Relaxed structures: Immm Na2PtO2(011) on F-43m InP(110)

6 cells of Na2PtO2(011) on 4 of InP(110), with [31-1] along [1-1-2]; the film is strained by +4.6% and −4.2% in the plane and −0.4% along its normal. The learned potential PET-MAD placed the film on the substrate, for up to three pairs of terminations. DFT then relaxed up to 6 Å on each side of the interface, with the rest of the substrate held and the rest of the film rigid, and the same atoms of each slab alone.

The interface (44 In, 60 Na, 60 O, 44 P and 30 Pt atoms), relaxed in r2SCAN+rVV10:
238
Lattice="4.162 5.886 0 -12.4861 5.886 0 0 0 56" pbc="T T F"
P -6.245 4.235 6.835
P -2.083 4.235 6.835
P 2.079 4.235 6.835
P -6.245 10.121 6.835
In -8.327 5.468 7.497
In -4.165 5.468 7.497
In -0.003 5.468 7.497
In -8.327 11.354 7.497
In -2.079 2.93 9.056
In -10.403 8.816 9.056
In -6.24 8.816 9.056
In -2.079 8.816 9.056
P 0.002 1.466 9.156
P -8.322 7.352 9.156
P -4.16 7.352 9.156
P 0.002 7.352 9.156
P -6.242 4.383 11.19
P -2.08 4.383 11.19
P 2.082 4.383 11.19
In -8.322 5.865 11.25
In -4.16 5.865 11.25
In 0.002 5.865 11.25
P -6.242 10.269 11.19
In -8.322 11.752 11.25
P 0 1.472 13.296
In -6.243 2.943 13.296
In -2.081 2.943 13.296
In 2.081 2.943 13.296
P -8.324 7.357 13.296
P -4.162 7.357 13.296
P 0 7.357 13.296
In -6.243 8.829 13.296
In 0 0 15.377
P -6.243 4.415 15.377
P -2.081 4.415 15.377
P 2.081 4.415 15.377
In -8.324 5.886 15.377
In -4.162 5.886 15.377
In 0 5.886 15.377
P -6.243 10.301 15.377
P 0 1.472 17.458
In -6.243 2.943 17.458
In -2.081 2.943 17.458
In 2.081 2.943 17.458
P -8.324 7.357 17.458
P -4.162 7.357 17.458
P 0 7.357 17.458
In -6.243 8.829 17.458
In 0 0 19.539
P -6.243 4.415 19.539
P -2.081 4.415 19.539
P 2.081 4.415 19.539
In -8.324 5.886 19.539
In -4.162 5.886 19.539
In 0 5.886 19.539
P -6.243 10.301 19.539
P 0 1.472 21.62
In -6.243 2.943 21.62
In -2.081 2.943 21.62
In 2.081 2.943 21.62
P -8.324 7.357 21.62
P -4.162 7.357 21.62
P 0 7.357 21.62
In -6.243 8.829 21.62
In -4.149 5.827 23.636
In -0.018 0.031 23.725
P -6.245 4.372 23.728
P 2.068 4.423 23.706
In -8.307 5.877 23.663
In -0.024 5.894 23.735
P -6.252 10.324 23.688
P -2.073 4.353 23.755
P -8.339 7.445 25.701
P -4.159 7.367 25.685
In 2.027 3.017 25.837
In -6.219 8.851 25.772
P -0.007 1.476 25.861
In -2.124 2.931 25.925
P -0.009 7.27 25.89
In -2.037 8.792 25.863
In -8.237 5.527 27.279
In -4.243 5.456 27.28
In -8.262 11.388 27.607
P 2.081 4.272 28.035
In -0.124 5.741 28.029
P -6.122 10.12 27.989
P -6.275 4.223 28.08
P -2.212 4.256 28.125
Na -3.193 2.521 30.331
Na -4.704 8.393 30.329
Na -3.958 5.369 30.44
Na -10.192 8.381 30.366
Na -9.534 5.383 30.5
Na 1.694 5.371 30.547
O -0.214 6.495 30.977
O -5.014 3.558 31.196
O 0.516 3.565 31.225
O -11.32 6.516 31.155
O -5.742 6.517 31.175
O -6.438 9.447 31.295
Pt -1.744 7.681 31.616
Pt -0.366 1.817 31.719
Pt -6.586 4.738 31.7
Pt -1.048 4.754 31.67
Pt -7.311 7.682 31.719
Pt -8 10.636 31.745
O -8.181 5.901 32.212
O -2.639 5.928 32.158
O -3.287 8.842 32.203
O -8.885 8.865 32.249
O -1.922 3.019 32.254
O 2.916 5.943 32.27
Na -10.042 7.009 33.045
Na -4.481 7.017 33.028
Na 1.032 7.032 33.017
Na -3.785 4.085 33.058
Na 1.761 4.054 33.092
Na -5.138 9.938 33.084
Na -0.468 0.223 34.42
Na -6.696 3.164 34.401
Na -1.156 3.161 34.417
Na -7.397 6.111 34.399
Na -1.855 6.104 34.38
Na -8.09 9.05 34.411
O -2.344 1.302 35.2
O -8.572 4.246 35.221
O -3.028 4.247 35.212
O 2.523 4.246 35.226
O -9.274 7.188 35.209
O -3.724 7.188 35.2
Pt -3.903 2.484 35.754
Pt 1.646 2.484 35.754
Pt -10.146 5.427 35.754
Pt -4.597 5.427 35.754
Pt 0.953 5.427 35.754
Pt -5.29 8.37 35.754
O -5.466 3.652 36.311
O 0.084 3.652 36.311
O -11.709 6.595 36.311
O -6.159 6.595 36.311
O -0.61 6.595 36.311
O -6.853 9.538 36.311
Na -1.092 1.765 37.082
Na -7.335 4.708 37.082
Na -1.786 4.708 37.082
Na -8.029 7.651 37.082
Na -2.48 7.651 37.082
Na -8.723 10.594 37.082
Na -4.732 3.759 38.489
Na 0.818 3.759 38.489
Na -10.975 6.702 38.489
Na -5.425 6.702 38.489
Na 0.124 6.702 38.489
Na -6.119 9.645 38.489
O -0.358 1.874 39.259
O -6.601 4.817 39.259
O -1.051 4.817 39.259
O -7.294 7.76 39.259
O -1.745 7.76 39.259
O -7.988 10.704 39.259
Pt -1.919 3.045 39.819
Pt -8.162 5.988 39.819
Pt -2.613 5.988 39.819
Pt 2.937 5.988 39.819
Pt -8.856 8.931 39.819
Pt -3.306 8.931 39.819
O -3.482 4.213 40.376
O 2.068 4.213 40.376
O -9.725 7.156 40.376
O -4.175 7.156 40.376
O 1.374 7.156 40.376
O -4.869 10.099 40.376
Na -4.658 2.326 41.146
Na 0.892 2.326 41.146
Na -10.901 5.269 41.146
Na -5.351 5.269 41.146
Na 0.198 5.269 41.146
Na -6.045 8.212 41.146
Na -2.054 1.377 42.554
Na -8.297 4.32 42.554
Na -2.748 4.32 42.554
Na 2.802 4.32 42.554
Na -8.991 7.263 42.554
Na -3.441 7.263 42.554
O -3.923 2.436 43.323
O 1.626 2.436 43.323
O -10.166 5.379 43.323
O -4.617 5.379 43.323
O 0.933 5.379 43.323
O -5.31 8.322 43.323
Pt -5.484 3.606 43.883
Pt 0.065 3.606 43.883
Pt -11.728 6.549 43.883
Pt -6.178 6.549 43.883
Pt -0.629 6.549 43.883
Pt -6.872 9.492 43.883
O -0.804 1.831 44.441
O -7.047 4.775 44.441
O -1.498 4.775 44.441
O -7.741 7.718 44.441
O -2.191 7.718 44.441
O -8.434 10.661 44.441
Na -2.692 2.904 45.215
Na -8.935 5.847 45.215
Na -3.386 5.847 45.215
Na 2.164 5.847 45.215
Na -9.629 8.79 45.215
Na -4.079 8.79 45.215
Na -0.1 1.972 46.592
Na -6.343 4.915 46.592
Na -0.793 4.915 46.592
Na -7.036 7.858 46.592
Na -1.487 7.858 46.592
Na -7.73 10.801 46.592
O -1.98 3.032 47.4
O -8.223 5.975 47.4
O -2.674 5.975 47.4
O 2.875 5.975 47.4
O -8.917 8.918 47.4
O -3.368 8.918 47.4
Pt -3.555 4.21 47.946
Pt 1.994 4.21 47.946
Pt -9.798 7.153 47.946
Pt -4.249 7.153 47.946
Pt 1.3 7.153 47.946
Pt -4.943 10.096 47.946
O -4.419 2.447 48.508
O 1.13 2.447 48.508
O -10.662 5.39 48.508
O -5.113 5.39 48.508
O 0.437 5.39 48.508
O -5.806 8.333 48.508
Na 0.012 0.604 49.172
Na -6.231 3.547 49.172
Na -0.682 3.547 49.172
Na -6.925 6.49 49.172
Na -1.376 6.49 49.172
Na -7.619 9.433 49.172

The strained slab of Immm Na2PtO2(011) alone (60 Na, 60 O and 30 Pt atoms), relaxed in r2SCAN+rVV10:
150
Lattice="4.162 5.886 0 -12.4861 5.886 0 0 0 32" pbc="T T F"
Na -3.221 2.491 6.662
Na -9.464 5.435 6.664
Na -3.914 5.435 6.664
Na 1.635 5.435 6.664
Na -10.158 8.378 6.662
Na -4.609 8.378 6.662
O -5.026 3.6 7.305
O 0.523 3.6 7.305
O -11.269 6.543 7.307
O -5.719 6.543 7.307
O -0.17 6.543 7.307
O -6.414 9.486 7.305
Pt -0.351 1.836 7.849
Pt -6.594 4.779 7.849
Pt -1.045 4.778 7.849
Pt -7.288 7.722 7.849
Pt -1.738 7.722 7.849
Pt -7.981 10.665 7.849
O -1.92 3.015 8.412
O -8.162 5.958 8.414
O -2.612 5.958 8.414
O 2.937 5.958 8.414
O -8.856 8.9 8.412
O -3.307 8.901 8.412
Na -3.798 4.082 9.234
Na 1.751 4.082 9.234
Na -10.04 7.025 9.235
Na -4.491 7.026 9.235
Na 1.058 7.026 9.235
Na -5.185 9.968 9.234
Na -0.486 0.233 10.587
Na -6.729 3.176 10.586
Na -1.18 3.175 10.586
Na -7.423 6.12 10.586
Na -1.873 6.118 10.587
Na -8.117 9.062 10.585
O -2.366 1.313 11.387
O -8.61 4.256 11.387
O -3.06 4.256 11.387
O 2.489 4.256 11.387
O -9.303 7.199 11.387
O -3.754 7.199 11.387
Pt -3.937 2.494 11.926
Pt 1.612 2.494 11.926
Pt -10.18 5.437 11.926
Pt -4.631 5.437 11.926
Pt 0.918 5.437 11.926
Pt -5.325 8.38 11.926
O -5.5 3.662 12.483
O 0.049 3.662 12.483
O -11.743 6.605 12.483
O -6.194 6.605 12.483
O -0.644 6.605 12.483
O -6.887 9.548 12.483
Na -1.127 1.775 13.254
Na -7.37 4.718 13.254
Na -1.82 4.718 13.254
Na -8.063 7.661 13.254
Na -2.514 7.661 13.254
Na -8.757 10.604 13.254
Na -4.766 3.769 14.661
Na 0.783 3.769 14.661
Na -11.009 6.712 14.661
Na -5.46 6.712 14.661
Na 0.09 6.712 14.661
Na -6.153 9.655 14.661
O -0.392 1.884 15.431
O -6.635 4.827 15.431
O -1.086 4.827 15.431
O -7.329 7.77 15.431
O -1.779 7.77 15.431
O -8.022 10.713 15.431
Pt -1.953 3.055 15.99
Pt -8.196 5.998 15.99
Pt -2.647 5.998 15.99
Pt 2.902 5.998 15.99
Pt -8.89 8.941 15.99
Pt -3.341 8.941 15.99
O -3.516 4.223 16.548
O 2.033 4.223 16.548
O -9.759 7.166 16.548
O -4.21 7.166 16.548
O 1.34 7.166 16.548
O -4.903 10.109 16.548
Na -4.692 2.336 17.318
Na 0.857 2.336 17.318
Na -10.935 5.279 17.318
Na -5.386 5.279 17.318
Na 0.164 5.279 17.318
Na -6.08 8.222 17.318
Na -2.088 1.387 18.726
Na -8.331 4.33 18.726
Na -2.782 4.33 18.726
Na 2.768 4.33 18.726
Na -9.025 7.273 18.726
Na -3.476 7.273 18.726
O -3.957 2.446 19.495
O 1.592 2.446 19.495
O -10.2 5.389 19.495
O -4.651 5.389 19.495
O 0.899 5.389 19.495
O -5.345 8.332 19.495
Pt -5.519 3.616 20.055
Pt 0.031 3.616 20.055
Pt -11.762 6.559 20.055
Pt -6.213 6.559 20.055
Pt -0.663 6.559 20.055
Pt -6.906 9.502 20.055
O -0.838 1.842 20.612
O -7.081 4.785 20.612
O -1.532 4.785 20.612
O -7.775 7.728 20.612
O -2.226 7.728 20.612
O -8.469 10.671 20.612
Na -2.726 2.914 21.387
Na -8.969 5.857 21.387
Na -3.42 5.857 21.387
Na 2.129 5.857 21.387
Na -9.663 8.8 21.387
Na -4.114 8.8 21.387
Na -0.134 1.982 22.764
Na -6.377 4.925 22.764
Na -0.828 4.925 22.764
Na -7.071 7.868 22.764
Na -1.521 7.868 22.764
Na -7.764 10.811 22.764
O -2.015 3.042 23.572
O -8.258 5.985 23.572
O -2.708 5.985 23.572
O 2.841 5.985 23.572
O -8.951 8.928 23.572
O -3.402 8.928 23.572
Pt -3.59 4.22 24.118
Pt 1.96 4.22 24.118
Pt -9.833 7.163 24.118
Pt -4.283 7.163 24.118
Pt 1.266 7.163 24.118
Pt -4.977 10.106 24.118
O -4.453 2.457 24.68
O 1.096 2.457 24.68
O -10.696 5.4 24.68
O -5.147 5.4 24.68
O 0.402 5.4 24.68
O -5.841 8.343 24.68
Na -0.023 0.614 25.344
Na -6.266 3.557 25.344
Na -0.716 3.557 25.344
Na -6.959 6.5 25.344
Na -1.41 6.5 25.344
Na -7.653 9.443 25.344
